Relaxed point defects in HfC (Fm-3m)

Each is one defect in a periodic cell, named by the atoms that it adds and removes. Nearby atoms may have rearranged, and its site needn't be the most stable one. Unless it was free, the lattice is the bulk crystal's, which may come from another functional.

Y in place of one Hf atom (C27Hf26Y), relaxed in r2SCAN:
54
Lattice="6.9609 0 -6.9609 -6.9609 -6.9609 0 0 6.9609 -6.9609" pbc="T T T"
Hf -2.322 0.003 -11.593
Hf 0.005 2.329 -11.593
C 2.327 2.325 -11.598
Hf 2.325 4.643 -11.6
C 4.643 4.641 -11.598
C 0.004 0.002 -11.523
Hf -2.316 -2.318 -9.28
C 0.005 -2.318 -9.28
Hf -4.629 0.003 -9.286
C -2.316 0.003 -9.28
Hf 0.005 0.003 -9.273
C 2.325 0.003 -9.28
Hf -2.316 2.323 -9.28
C 0.005 2.323 -9.28
Hf 2.325 2.323 -9.28
C 4.643 2.325 -9.282
Hf 0.005 4.637 -9.286
C 2.327 4.641 -9.282
Hf -2.322 -4.631 -6.959
C 0.004 -4.561 -6.959
Hf -4.629 -2.324 -6.959
C -2.316 -2.318 -6.959
Hf 0.005 -2.311 -6.959
C 2.325 -2.318 -6.959
Y -6.956 0.003 -6.959
C -4.559 0.002 -6.959
Hf -2.309 0.003 -6.959
C 0.004 0.002 -6.959
Hf 2.319 0.003 -6.959
C 4.568 0.002 -6.959
Hf -4.629 2.329 -6.959
C -2.316 2.323 -6.959
Hf 0.005 2.317 -6.959
C 2.325 2.323 -6.959
Hf -2.322 4.637 -6.959
C 0.004 4.566 -6.959
Hf -4.636 -4.638 -4.639
C -2.318 -4.636 -4.637
Hf -6.956 -2.324 -4.632
C -4.634 -2.32 -4.637
Hf -2.316 -2.318 -4.639
C 0.005 -2.318 -4.639
Hf -4.629 0.003 -4.632
C -2.316 0.003 -4.639
Hf 0.005 0.003 -4.645
C 2.325 0.003 -4.639
Hf -2.316 2.323 -4.639
C 0.005 2.323 -4.639
C 0.004 0.002 -2.396
Hf -6.956 -4.631 -2.325
C -4.634 -4.636 -2.321
Hf -4.636 -2.318 -2.319
C -2.318 -2.32 -2.321
Hf -2.322 0.003 -2.325
